Relaxed structures from a DFT study of Mn at the coincidence interface of Ir(111) with O-terminated α-quartz SiO2(0001)

They can include metastable forms and reference structures, such as a clean host or a free molecule. Learned potentials proposed many of the starting structures, and made any amorphous part.

A periodic cell (Ir77MnO48Si20, net moment 3.2 μB), relaxed in r2SCAN with the first 25 atoms held:
146
Lattice="9.5154 2.3545 0 -6.7967 7.0634 0 0.8996 0.0481 23.8872" pbc="T T T"
Ir -0.681 1.996 0.01
Ir 1.991 2.03 0.013
Ir 4.711 2.02 0.024
Ir 7.373 2.006 0.012
Ir -2.09 4.313 0.049
Ir -0.788 6.667 0.036
Ir 4.712 6.738 0.035
Ir 0.621 4.396 0.058
Si 3.661 5.939 20.969
Si 1.976 1.242 21.064
Si 6.921 3.018 21.11
Si -1.114 5.531 21.125
O 3.867 4.544 21.793
O -5.101 6.904 21.824
O 6.925 4.425 21.892
O 2.847 6.952 21.947
O -1.066 4.178 21.991
O 1.692 2.418 22.22
O -1.355 6.789 22.16
O 6.952 1.861 22.285
Ir 4.201 4.455 23.779
Ir -5.232 6.776 23.821
Ir 6.935 4.45 23.862
Ir -2.529 6.747 23.866
Ir 2.864 6.812 23.873
Ir 3.337 1.253 2.137
Ir 4.684 3.607 2.127
Ir 7.423 3.608 2.117
Ir -4.815 5.969 2.134
Ir 0.626 5.968 2.127
Ir 1.99 8.318 2.119
Ir 0.627 1.232 2.198
Ir -0.734 3.588 2.201
Ir 2.006 3.609 2.182
Ir -2.107 5.931 2.213
Ir 6.048 5.938 2.184
Ir 3.329 5.965 2.162
Ir -0.737 8.304 2.231
Ir -2.103 2.805 4.37
Ir 0.628 2.802 4.404
Ir 3.341 2.803 4.373
Ir 6.058 2.804 4.394
Ir 8.78 2.809 4.375
Ir -3.462 5.174 4.394
Ir -0.741 5.154 4.387
Ir 1.981 5.157 4.393
Ir 4.692 5.154 4.388
Ir -4.825 7.509 4.379
Ir -2.097 7.518 4.415
Ir 0.624 7.515 4.389
Ir 3.339 7.502 4.402
Ir -0.743 2.018 6.63
Ir 1.983 2.021 6.623
Ir 4.697 2.029 6.618
Ir 7.42 2.037 6.626
Ir -2.099 4.368 6.637
Ir 0.619 4.367 6.617
Ir 3.346 4.38 6.62
Ir 6.047 4.381 6.601
Ir -6.181 6.729 6.603
Ir -3.463 6.73 6.634
Ir -0.732 6.745 6.611
Ir 1.975 6.722 6.622
Ir 4.702 6.732 6.617
Mn 0.608 1.253 8.805
Ir -0.751 3.579 8.831
Ir 4.668 3.569 8.833
Ir 7.42 3.59 8.823
Ir 0.624 5.93 8.84
Ir 6.096 5.934 8.836
Ir -4.843 5.968 8.773
Ir 1.969 8.27 8.844
Ir 3.324 1.233 8.881
Ir 1.973 3.569 8.879
Ir 3.344 5.919 8.871
Ir -2.113 5.963 8.852
Ir -0.74 8.27 8.867
Ir 8.77 2.774 10.927
Ir 1.886 0.503 10.954
Ir 3.319 2.801 11.013
Ir 6.081 2.791 10.95
Ir 0.562 2.86 10.982
Ir 4.767 5.132 10.976
Ir -3.496 5.246 10.962
Ir -0.784 5.19 10.963
Ir 2 5.163 11.012
Ir 3.374 7.517 10.953
Ir -2.087 7.526 11.053
Ir 0.616 7.504 11.051
Ir -2.092 2.853 11.248
O 0.387 0.276 12.659
O 4.872 7.604 12.708
O -0.606 2.696 12.803
O 5.959 5.224 12.795
O 3.333 2.808 12.962
O 1.962 5.142 12.954
O 0.716 7.49 13.024
O -2.131 7.589 13.018
Si -0.182 1.385 13.724
Si 1.018 6.12 13.836
Si 5.49 6.506 13.757
Si 4.31 1.874 13.853
O -0.332 5.316 14.244
O 5.613 2.734 14.288
O 8.153 3.113 14.606
O -2.861 4.865 14.604
O 1.028 1.83 14.666
O 4.375 5.903 14.724
O 3.569 1.435 15.222
O 1.826 6.459 15.196
Si 6.765 2.877 15.406
Si -1.456 5.112 15.381
Si 2.067 1.271 15.762
Si 3.205 5.905 15.826
O -5.02 6.787 16.117
O 6.774 1.556 16.329
O -1.216 3.779 16.271
O 6.554 4.161 16.379
O 3.008 4.406 16.383
O -1.427 6.371 16.4
O 3.597 6.876 17.043
O 1.867 2.137 17.102
Si 7.431 5.198 17.271
Si -0.647 7.484 17.297
Si 4.004 8.37 17.455
Si 2.433 3.55 17.632
O 0.604 6.858 18.119
O 2.755 9.152 18.093
O -1.051 2.094 18.24
O 6.415 6.048 18.19
O 1.219 4.337 18.349
O -1.733 8.103 18.329
O -4.341 5.954 18.565
O 3.639 3.254 18.655
Si 9.197 3.304 19.084
Si 1.221 5.758 19.129
Si -3.522 4.778 19.314
Si 4.447 2.081 19.405
O 2.752 5.956 19.616
O 0.986 1.538 19.827
O -2.215 5.462 19.959
O 8.226 2.739 20.229
O 5.644 2.806 20.183
O 3.483 1.346 20.482
O 0.326 5.75 20.459
O 5.121 6.466 20.495

A periodic cell (Ir77MnO48Si20, net moment 3.4 μB), relaxed in r2SCAN with the first 25 atoms held:
146
Lattice="9.5154 2.3545 0 -6.7967 7.0634 0 0.8996 0.0481 23.8872" pbc="T T T"
Ir -0.681 1.996 0.01
Ir 1.991 2.03 0.013
Ir 4.711 2.02 0.024
Ir 7.373 2.006 0.012
Ir -2.09 4.313 0.049
Ir -0.788 6.667 0.036
Ir 4.712 6.738 0.035
Ir 0.621 4.396 0.058
Si 3.661 5.939 20.969
Si 1.976 1.242 21.064
Si 6.921 3.018 21.11
Si -1.114 5.531 21.125
O 3.867 4.544 21.793
O -5.101 6.904 21.824
O 6.925 4.425 21.892
O 2.847 6.952 21.947
O -1.066 4.178 21.991
O 1.692 2.418 22.22
O -1.355 6.789 22.16
O 6.952 1.861 22.285
Ir 4.201 4.455 23.779
Ir -5.232 6.776 23.821
Ir 6.935 4.45 23.862
Ir -2.529 6.747 23.866
Ir 2.864 6.812 23.873
Ir 3.338 1.256 2.137
Ir 4.691 3.615 2.127
Ir 7.43 3.601 2.125
Ir -4.816 5.968 2.142
Ir 0.628 5.969 2.127
Ir 1.991 8.318 2.118
Ir 0.63 1.232 2.192
Ir -0.734 3.588 2.204
Ir 2.006 3.606 2.187
Ir -2.106 5.929 2.209
Ir 6.043 5.937 2.172
Ir 3.328 5.957 2.15
Ir -0.743 8.3 2.239
Ir -2.105 2.808 4.369
Ir 0.629 2.803 4.402
Ir 3.339 2.799 4.379
Ir 6.057 2.804 4.39
Ir 8.78 2.808 4.367
Ir -3.46 5.171 4.394
Ir -0.741 5.156 4.386
Ir 1.984 5.161 4.393
Ir 4.692 5.151 4.383
Ir -4.822 7.504 4.378
Ir -2.093 7.515 4.412
Ir 0.63 7.514 4.386
Ir 3.345 7.502 4.41
Ir -0.743 2.023 6.629
Ir 1.982 2.009 6.625
Ir 4.696 2.029 6.621
Ir 7.412 2.029 6.621
Ir -2.108 4.37 6.634
Ir 0.623 4.378 6.616
Ir 3.349 4.374 6.62
Ir 6.054 4.38 6.595
Ir -6.178 6.728 6.604
Ir -3.449 6.729 6.627
Ir -0.727 6.746 6.612
Ir 1.986 6.729 6.622
Ir 4.7 6.728 6.619
Ir 0.627 1.235 8.788
Ir -0.767 3.595 8.826
Ir 4.69 3.582 8.83
Ir 7.434 3.577 8.822
Mn -4.824 5.949 8.791
Ir -2.104 5.947 8.841
Ir 0.641 5.939 8.844
Ir 6.078 5.942 8.834
Ir 1.977 8.275 8.837
Ir 3.345 1.224 8.878
Ir 1.966 3.578 8.883
Ir 3.342 5.91 8.876
Ir -0.748 8.266 8.863
Ir 6.093 2.79 10.949
Ir 8.791 2.755 10.933
Ir -3.494 5.239 10.948
Ir 3.394 7.515 10.95
Ir 1.925 0.487 10.952
Ir 0.558 2.845 10.985
Ir 3.343 2.818 11.016
Ir 1.996 5.15 11.018
Ir 4.772 5.146 10.977
Ir -0.768 5.186 10.961
Ir -2.098 7.521 11.045
Ir 0.622 7.501 11.043
Ir -2.097 2.854 11.268
O 0.299 0.233 12.691
O 4.873 7.634 12.701
O -0.586 2.708 12.804
O 5.957 5.248 12.801
O 3.335 2.802 12.964
O 1.989 5.163 12.958
O 0.714 7.492 13.018
O -2.121 7.589 13.014
Si -0.196 1.388 13.736
Si 1.03 6.13 13.838
Si 5.493 6.541 13.754
Si 4.318 1.872 13.852
O 5.613 2.743 14.292
O -0.311 5.313 14.253
O 1.048 1.809 14.643
O -2.849 4.897 14.589
O 8.137 3.179 14.652
O 4.386 5.941 14.732
O 3.583 1.43 15.224
O 1.834 6.48 15.198
Si 6.746 2.897 15.428
Si -1.448 5.115 15.379
Si 2.078 1.27 15.756
Si 3.212 5.926 15.83
O -5.004 6.788 16.126
O 6.769 1.564 16.333
O -1.234 3.771 16.26
O 6.515 4.165 16.418
O 3.02 4.422 16.378
O -1.413 6.368 16.407
O 1.866 2.153 17.084
O 3.592 6.89 17.056
Si 7.413 5.21 17.28
Si -0.645 7.488 17.301
Si 3.999 8.386 17.464
Si 2.439 3.561 17.62
O 0.609 6.871 18.125
O 2.745 9.181 18.076
O 6.405 6.081 18.186
O -1.067 2.118 18.259
O 1.223 4.347 18.336
O -1.736 8.102 18.331
O 3.638 3.255 18.648
O -4.362 5.975 18.591
Si 9.19 3.32 19.085
Si 1.223 5.761 19.127
Si -3.531 4.795 19.322
Si 4.445 2.085 19.404
O 2.754 5.956 19.616
O 0.985 1.543 19.828
O -2.221 5.474 19.965
O 8.226 2.739 20.229
O 5.644 2.809 20.181
O 3.482 1.351 20.482
O 0.325 5.744 20.455
O 5.122 6.469 20.502

A periodic cell (Ir77MnO48Si20, net moment 2.6 μB), relaxed in r2SCAN with the first 25 atoms held:
146
Lattice="9.5154 2.3545 0 -6.7967 7.0634 0 0.8996 0.0481 23.8872" pbc="T T T"
Ir -0.681 1.996 0.01
Ir 1.991 2.03 0.013
Ir 4.711 2.02 0.024
Ir 7.373 2.006 0.012
Ir -2.09 4.313 0.049
Ir -0.788 6.667 0.036
Ir 4.712 6.738 0.035
Ir 0.621 4.396 0.058
Si 3.661 5.939 20.969
Si 1.976 1.242 21.064
Si 6.921 3.018 21.11
Si -1.114 5.531 21.125
O 3.867 4.544 21.793
O -5.101 6.904 21.824
O 6.925 4.425 21.892
O 2.847 6.952 21.947
O -1.066 4.178 21.991
O 1.692 2.418 22.22
O -1.355 6.789 22.16
O 6.952 1.861 22.285
Ir 4.201 4.455 23.779
Ir -5.232 6.776 23.821
Ir 6.935 4.45 23.862
Ir -2.529 6.747 23.866
Ir 2.864 6.812 23.873
Ir 3.339 1.252 2.141
Ir 4.691 3.61 2.121
Ir 7.424 3.607 2.119
Ir -4.815 5.971 2.139
Ir 0.627 5.968 2.128
Ir 1.992 8.318 2.122
Ir 0.629 1.23 2.195
Ir -0.732 3.588 2.203
Ir 2.008 3.607 2.187
Ir -2.109 5.93 2.214
Ir 6.043 5.941 2.175
Ir 3.329 5.958 2.154
Ir -0.737 8.303 2.23
Ir -2.099 2.805 4.369
Ir 0.63 2.806 4.399
Ir 3.344 2.801 4.377
Ir 6.059 2.804 4.393
Ir 8.781 2.808 4.373
Ir -3.462 5.168 4.401
Ir -0.738 5.155 4.38
Ir 1.986 5.16 4.396
Ir 4.695 5.151 4.388
Ir -4.822 7.514 4.385
Ir -2.086 7.513 4.421
Ir 0.63 7.514 4.384
Ir 3.342 7.503 4.402
Ir -0.739 2.018 6.626
Ir 1.987 2.016 6.617
Ir 4.701 2.027 6.619
Ir 7.416 2.027 6.625
Ir -2.09 4.365 6.63
Ir 0.627 4.379 6.616
Ir 3.349 4.376 6.623
Ir 6.054 4.38 6.599
Ir -6.178 6.723 6.603
Ir -3.446 6.726 6.632
Ir -0.731 6.745 6.604
Ir 1.981 6.72 6.621
Ir 4.707 6.73 6.608
Ir 0.62 1.245 8.786
Ir -0.751 3.588 8.83
Ir 4.671 3.574 8.842
Ir 7.428 3.579 8.826
Ir -2.106 5.949 8.848
Ir 0.634 5.932 8.832
Ir 6.093 5.937 8.831
Ir -4.826 5.95 8.774
Ir 3.331 1.23 8.884
Ir 1.969 3.592 8.88
Ir 3.334 5.896 8.891
Ir 1.986 8.237 8.856
Ir -0.738 8.262 8.871
Ir 8.784 2.755 10.945
Ir 1.913 0.512 10.975
Ir 3.342 2.817 11.011
Ir 6.092 2.787 10.958
Ir 0.559 2.865 10.976
Ir 4.798 5.114 10.974
Ir -3.489 5.242 10.966
Ir -0.77 5.19 10.955
Ir 0.646 7.496 11.047
Ir 3.388 7.486 10.969
Ir -2.08 7.516 11.057
Mn 2.02 5.142 11.178
Ir -2.081 2.872 11.266
O 0.356 0.266 12.683
O 4.842 7.602 12.703
O -0.584 2.718 12.804
O 5.961 5.236 12.806
O 3.335 2.806 12.96
O 1.917 5.14 12.954
O 0.701 7.499 13.023
O -2.12 7.587 13.024
Si -0.187 1.401 13.735
Si 1.001 6.131 13.842
Si 5.475 6.516 13.76
Si 4.313 1.875 13.851
O 5.609 2.742 14.291
O -0.349 5.335 14.261
O 8.14 3.154 14.622
O -2.882 4.892 14.602
O 1.034 1.833 14.667
O 4.365 5.907 14.728
O 3.572 1.436 15.221
O 1.82 6.479 15.195
Si 6.754 2.884 15.415
Si -1.478 5.123 15.387
Si 2.071 1.273 15.763
Si 3.193 5.916 15.828
O -5.016 6.789 16.118
O -1.245 3.778 16.262
O -0.027 8.615 16.322
O 6.532 4.154 16.404
O 2.991 4.417 16.383
O -1.444 6.372 16.419
O 3.59 6.883 17.046
O 1.869 2.139 17.104
Si 7.416 5.2 17.278
Si -0.65 7.486 17.3
Si 4 8.377 17.457
Si 2.429 3.555 17.633
O 0.604 6.858 18.116
O 2.75 9.165 18.085
O -1.055 2.107 18.244
O 6.405 6.054 18.195
O -1.729 8.112 18.334
O 1.215 4.336 18.355
O -4.35 5.961 18.573
O 3.639 3.261 18.652
Si 9.194 3.312 19.083
Si 1.22 5.759 19.13
Si -3.527 4.785 19.319
Si 4.446 2.089 19.406
O 2.752 5.957 19.615
O 0.984 1.54 19.829
O -2.217 5.466 19.96
O 8.223 2.739 20.225
O 5.641 2.814 20.187
O 3.481 1.35 20.48
O 0.326 5.754 20.459
O 5.121 6.472 20.501

A periodic cell (Ir77MnO48Si20, net moment 3.9 μB), relaxed in r2SCAN with the first 25 atoms held:
146
Lattice="9.5154 2.3545 0 -6.7967 7.0634 0 0.8996 0.0481 23.8872" pbc="T T T"
Ir -0.681 1.996 0.01
Ir 1.991 2.03 0.013
Ir 4.711 2.02 0.024
Ir 7.373 2.006 0.012
Ir -2.09 4.313 0.049
Ir -0.788 6.667 0.036
Ir 4.712 6.738 0.035
Ir 0.621 4.396 0.058
Si 3.661 5.939 20.969
Si 1.976 1.242 21.064
Si 6.921 3.018 21.11
Si -1.114 5.531 21.125
O 3.867 4.544 21.793
O -5.101 6.904 21.824
O 6.925 4.425 21.892
O 2.847 6.952 21.947
O -1.066 4.178 21.991
O 1.692 2.418 22.22
O -1.355 6.789 22.16
O 6.952 1.861 22.285
Ir 4.201 4.455 23.779
Ir -5.232 6.776 23.821
Ir 6.935 4.45 23.862
Ir -2.529 6.747 23.866
Ir 2.864 6.812 23.873
Ir 3.337 1.255 2.139
Ir 4.688 3.609 2.122
Ir 7.424 3.611 2.121
Ir -4.815 5.97 2.138
Ir 0.63 5.967 2.129
Ir 1.992 8.319 2.121
Ir 0.629 1.236 2.194
Ir -0.732 3.596 2.207
Ir 1.999 3.606 2.191
Ir -2.106 5.931 2.213
Ir 6.041 5.941 2.175
Ir 3.327 5.957 2.154
Ir -0.735 8.307 2.231
Ir -2.103 2.806 4.366
Ir 0.621 2.801 4.413
Ir 3.343 2.802 4.376
Ir 6.059 2.804 4.402
Ir 8.778 2.806 4.37
Ir -3.457 5.172 4.393
Ir -0.74 5.168 4.395
Ir 1.993 5.157 4.401
Ir 4.697 5.153 4.388
Ir -4.821 7.509 4.376
Ir -2.094 7.522 4.412
Ir 0.628 7.518 4.383
Ir 3.343 7.505 4.405
Ir -0.733 2.027 6.615
Ir 1.99 2.025 6.624
Ir 4.701 2.029 6.628
Ir 7.412 2.033 6.636
Ir -2.097 4.364 6.63
Ir 0.623 4.38 6.615
Ir 3.34 4.383 6.61
Ir 6.055 4.377 6.608
Ir -6.178 6.732 6.603
Ir -3.444 6.728 6.627
Ir -0.727 6.731 6.601
Ir 1.974 6.728 6.615
Ir 4.702 6.729 6.617
Ir 0.613 1.248 8.783
Ir -0.763 3.589 8.826
Ir 4.707 3.57 8.842
Ir 0.629 5.945 8.841
Ir 6.091 5.923 8.835
Ir -4.822 5.955 8.769
Ir 3.35 1.246 8.885
Ir 1.969 3.585 8.88
Ir 7.408 3.573 8.861
Ir 3.344 5.904 8.873
Ir -2.102 5.959 8.852
Ir -0.747 8.298 8.879
Ir 1.958 8.272 8.85
Ir 8.814 2.745 10.935
Ir 1.932 0.503 10.972
Ir 0.561 2.847 10.982
Ir 3.328 2.81 11.016
Ir 4.77 5.15 10.964
Ir -3.484 5.229 10.967
Ir -0.768 5.2 10.958
Ir 2.012 5.151 11.016
Ir -2.111 7.531 11.045
Ir 0.636 7.502 11.036
Ir 3.379 7.503 10.964
Mn 6.108 2.794 11.209
Ir -2.078 2.852 11.255
O 0.358 0.261 12.691
O 4.878 7.577 12.713
O -0.592 2.717 12.807
O 5.959 5.183 12.788
O 3.339 2.811 12.97
O 1.973 5.151 12.958
O 0.69 7.485 13.017
O -2.138 7.586 13.018
Si -0.187 1.399 13.734
Si 1.023 6.127 13.835
Si 5.501 6.474 13.753
Si 4.298 1.862 13.861
O 5.621 2.717 14.264
O -0.312 5.31 14.267
O 8.139 3.147 14.618
O -2.844 4.838 14.588
O 1.03 1.834 14.67
O 4.39 5.874 14.727
O 3.569 1.436 15.237
O 1.847 6.483 15.182
Si 6.753 2.875 15.408
Si -1.451 5.097 15.384
Si 2.062 1.27 15.77
Si 3.21 5.901 15.82
O -5.026 6.784 16.116
O -1.223 3.762 16.275
O -0.036 8.61 16.318
O 6.527 4.152 16.388
O 2.984 4.405 16.377
O -1.437 6.358 16.405
O 3.613 6.864 17.04
O 1.861 2.133 17.111
Si 7.422 5.182 17.275
Si -0.653 7.475 17.294
Si 4.009 8.36 17.455
Si 2.428 3.549 17.634
O 0.604 6.85 18.109
O 2.759 9.131 18.102
O -1.054 2.067 18.227
O 6.418 6.033 18.203
O -1.732 8.1 18.329
O 1.217 4.331 18.36
O 3.644 3.255 18.645
O -4.329 5.949 18.557
Si 9.198 3.29 19.085
Si 1.221 5.757 19.13
Si -3.519 4.773 19.316
Si 4.448 2.082 19.402
O 2.753 5.957 19.614
O 0.985 1.533 19.826
O -2.213 5.461 19.958
O 8.226 2.732 20.232
O 5.645 2.808 20.18
O 3.482 1.35 20.478
O 0.325 5.757 20.459
O 5.12 6.471 20.497

A slab (Ir77MnO48Si20, net moment 3.4 μB), relaxed in r2SCAN with the first 25 atoms held:
146
Lattice="9.5154 2.3545 0 -6.7967 7.0634 0 0 0 35.48" pbc="T T F"
Si 3.661 5.939 15.06
Si 1.976 1.242 15.155
Si 6.921 3.018 15.202
Si -1.114 5.531 15.216
O 3.867 4.544 15.885
O -5.101 6.904 15.916
O 6.925 4.425 15.984
O 2.847 6.952 16.038
O -1.066 4.178 16.082
O 1.692 2.418 16.311
O -1.355 6.789 16.251
O 6.952 1.861 16.377
Ir 4.201 4.455 17.87
Ir -5.232 6.776 17.913
Ir 0.219 2.044 17.989
Ir 2.89 2.078 17.992
Ir 5.61 2.068 18.002
Ir 8.272 2.054 17.991
Ir -3.903 4.432 18.013
Ir -1.19 4.361 18.028
Ir 1.52 4.444 18.036
Ir 6.935 4.45 17.953
Ir -2.529 6.747 17.958
Ir 0.112 6.715 18.015
Ir 2.864 6.812 17.964
O -1.043 1.632 6.496
O 3.724 2.913 6.497
O -4.233 4.857 6.523
O 0.686 6.343 6.502
O -1.402 2.83 7.508
O -4.857 6.005 7.455
O 0.13 7.46 7.516
O 3.142 3.933 7.599
Si -0.589 1.527 8.047
Si 4.139 2.727 8.05
Si -3.881 4.876 8.104
Si 0.964 6.184 8.088
O 0.94 1.608 8.484
O 5.606 3.058 8.573
O -2.448 5.324 8.642
O 2.396 6.423 8.738
O 3.524 1.546 8.959
O 0.173 5.119 8.999
O 8.183 2.911 9.09
O 4.989 6.153 9.122
Si 2.056 1.341 9.612
Si 6.702 2.783 9.722
Si -1.277 5.021 9.705
Si 3.526 6.042 9.818
O -4.834 6.915 10.242
O -1.455 3.533 10.305
O -0.257 8.364 10.317
O 3.296 4.563 10.434
O 1.861 2.392 10.824
O 6.527 3.856 10.926
O -1.366 6.076 10.926
O 3.45 7.105 11.03
Si -2.211 2.788 11.526
Si -5.529 6.184 11.518
Si -0.684 7.405 11.54
Si 2.509 3.676 11.552
O -6.774 7.061 12.049
O 1.283 4.498 12.218
O -3.245 3.763 12.277
O 0.669 7.037 12.349
O -1.775 8.101 12.489
O -1.099 2.325 12.591
O 3.57 3.216 12.675
O -4.461 6.012 12.724
Si -0.342 1.055 13.211
Si 1.255 5.792 13.199
Si -3.582 4.847 13.435
Si 4.418 2.13 13.51
O 2.784 5.936 13.696
O 1.009 1.567 13.915
O -2.246 5.497 14.062
O 8.232 2.718 14.317
O 5.637 2.867 14.254
O 0.323 5.649 14.499
O 3.488 1.397 14.611
O 5.119 6.504 14.636
Ir -1.186 1.299 20.095
Ir 4.237 1.305 20.114
Ir 5.589 3.658 20.105
Ir -3.913 6.014 20.118
Ir 1.525 6.013 20.108
Ir 4.231 6.009 20.134
Ir 2.893 8.37 20.093
Ir 1.528 1.278 20.181
Ir -2.568 3.629 20.155
Ir 0.167 3.643 20.188
Ir 2.906 3.652 20.171
Ir -1.208 5.981 20.188
Ir 0.159 8.353 20.215
Ir 0.167 0.498 22.352
Ir -1.203 2.846 22.352
Ir 1.53 2.85 22.381
Ir 6.962 2.845 22.383
Ir 4.242 2.851 22.353
Ir -2.559 5.215 22.376
Ir 0.161 5.2 22.363
Ir 2.89 5.213 22.366
Ir 5.599 5.199 22.376
Ir -3.915 7.552 22.361
Ir -1.188 7.564 22.393
Ir 1.526 7.557 22.357
Ir 4.24 7.553 22.384
Ir 0.168 2.067 24.599
Ir 2.884 2.067 24.606
Ir 5.604 2.068 24.607
Ir 8.321 2.07 24.599
Ir -3.915 4.419 24.605
Ir -1.196 4.416 24.603
Ir 1.526 4.419 24.599
Ir 4.243 4.42 24.603
Ir 6.964 4.409 24.604
Ir -5.272 6.774 24.597
Ir -2.548 6.78 24.608
Ir 0.166 6.776 24.598
Ir 2.875 6.78 24.602
Ir -1.19 1.268 26.805
Ir 1.518 1.28 26.804
Ir 4.257 1.293 26.803
Ir -2.558 3.63 26.803
Ir 0.168 3.644 26.797
Ir 2.889 3.632 26.807
Ir 5.614 3.63 26.811
Ir -3.906 5.993 26.81
Ir -1.19 6.008 26.81
Ir 1.51 6.001 26.797
Ir 4.234 5.998 26.82
Mn 0.166 8.347 26.816
Ir 2.869 8.341 26.805
Ir 0.155 0.489 28.969
Ir 4.261 2.846 28.968
Ir 6.967 2.836 28.969
Ir -1.187 2.851 28.965
Ir 1.525 2.857 28.972
Ir -2.551 5.202 28.971
Ir 0.164 5.219 28.967
Ir 2.878 5.2 28.97
Ir 5.601 5.213 28.973
Ir -3.915 7.566 28.968
Ir -1.178 7.573 28.968
Ir 1.51 7.566 28.965
Ir 4.251 7.566 28.975

A slab (Ir77MnO48Si20, net moment 3.3 μB), relaxed in r2SCAN with the first 25 atoms held:
146
Lattice="9.5154 2.3545 0 -6.7967 7.0634 0 0 0 35.48" pbc="T T F"
Si 3.661 5.939 15.06
Si 1.976 1.242 15.155
Si 6.921 3.018 15.202
Si -1.114 5.531 15.216
O 3.867 4.544 15.885
O -5.101 6.904 15.916
O 6.925 4.425 15.984
O 2.847 6.952 16.038
O -1.066 4.178 16.082
O 1.692 2.418 16.311
O -1.355 6.789 16.251
O 6.952 1.861 16.377
Ir 4.201 4.455 17.87
Ir -5.232 6.776 17.913
Ir 0.219 2.044 17.989
Ir 2.89 2.078 17.992
Ir 5.61 2.068 18.002
Ir 8.272 2.054 17.991
Ir -3.903 4.432 18.013
Ir -1.19 4.361 18.028
Ir 1.52 4.444 18.036
Ir 6.935 4.45 17.953
Ir -2.529 6.747 17.958
Ir 0.112 6.715 18.015
Ir 2.864 6.812 17.964
O -1.041 1.634 6.499
O 3.726 2.916 6.5
O -4.228 4.861 6.525
O 0.685 6.34 6.505
O -1.402 2.829 7.515
O -4.853 6.009 7.455
O 0.129 7.461 7.517
O 3.143 3.933 7.604
Si -0.588 1.525 8.05
Si 4.14 2.726 8.053
Si -3.88 4.88 8.107
Si 0.962 6.187 8.091
O 0.941 1.607 8.488
O 5.607 3.058 8.577
O -2.449 5.328 8.647
O 2.394 6.426 8.743
O 3.525 1.544 8.96
O 0.172 5.123 9.005
O 8.184 2.906 9.09
O 4.987 6.157 9.124
Si 2.059 1.34 9.615
Si 6.704 2.78 9.724
Si -1.278 5.022 9.71
Si 3.525 6.043 9.821
O -4.832 6.915 10.245
O -1.456 3.533 10.307
O -0.258 8.36 10.317
O 3.298 4.564 10.436
O 1.864 2.392 10.826
O 6.531 3.852 10.93
O -1.367 6.074 10.934
O 3.449 7.106 11.033
Si -2.21 2.787 11.528
Si -5.529 6.184 11.521
Si -0.684 7.405 11.543
Si 2.509 3.678 11.553
O -6.774 7.062 12.05
O 1.282 4.5 12.216
O -3.247 3.76 12.279
O 0.669 7.04 12.353
O -1.777 8.105 12.488
O -1.097 2.327 12.594
O 3.567 3.219 12.68
O -4.461 6.011 12.725
Si -0.341 1.056 13.212
Si 1.255 5.793 13.199
Si -3.582 4.847 13.436
Si 4.417 2.132 13.512
O 2.784 5.936 13.696
O 1.01 1.568 13.915
O -2.246 5.497 14.062
O 8.233 2.719 14.317
O 5.637 2.868 14.254
O 0.323 5.648 14.499
O 3.489 1.397 14.611
O 5.119 6.504 14.637
Ir -1.187 1.297 20.097
Ir 4.238 1.306 20.116
Ir 5.587 3.658 20.106
Ir -3.91 6.012 20.121
Ir 1.523 6.014 20.111
Ir 4.23 6.013 20.138
Ir 2.893 8.372 20.095
Ir 1.533 1.28 20.174
Ir -2.571 3.627 20.157
Ir 0.167 3.636 20.182
Ir 2.901 3.655 20.162
Ir -1.208 5.981 20.189
Ir 0.158 8.353 20.214
Ir -1.201 2.847 22.349
Ir 0.164 0.498 22.352
Ir 1.528 2.849 22.388
Ir 4.239 2.849 22.353
Ir 6.96 2.848 22.381
Ir -2.554 5.209 22.38
Ir 0.162 5.202 22.364
Ir 2.888 5.21 22.362
Ir 5.591 5.197 22.381
Ir -3.918 7.553 22.358
Ir -1.192 7.563 22.392
Ir 1.525 7.557 22.355
Ir 4.24 7.559 22.388
Ir 0.166 2.068 24.599
Ir 2.88 2.067 24.606
Ir 5.597 2.068 24.608
Ir 8.321 2.072 24.6
Ir -3.917 4.419 24.605
Ir -1.204 4.421 24.59
Ir 1.523 4.417 24.6
Ir 4.248 4.422 24.59
Ir 6.965 4.42 24.597
Ir -5.276 6.767 24.585
Ir -2.561 6.779 24.601
Ir 0.166 6.774 24.6
Ir 2.879 6.77 24.595
Ir -1.179 1.294 26.809
Ir 1.52 1.303 26.832
Ir 4.223 1.29 26.807
Ir -2.558 3.641 26.797
Ir 0.181 3.63 26.823
Ir 2.865 3.625 26.835
Ir 5.597 3.643 26.795
Ir -3.919 5.99 26.804
Ir -1.197 5.988 26.793
Ir 1.524 5.973 26.801
Ir 4.239 5.99 26.812
Ir 0.165 8.346 26.82
Ir 2.887 8.346 26.788
Ir 0.134 0.482 28.967
Ir -1.226 2.841 28.969
Ir 4.274 2.833 28.968
Ir 6.961 2.869 28.982
Ir -2.537 5.21 28.973
Ir 0.165 5.237 28.966
Ir 2.886 5.238 28.975
Ir 5.595 5.194 28.974
Ir -3.89 7.539 28.973
Ir -1.208 7.551 28.98
Ir 1.537 7.554 28.98
Ir 4.232 7.574 28.976
Mn 1.524 2.852 29.194
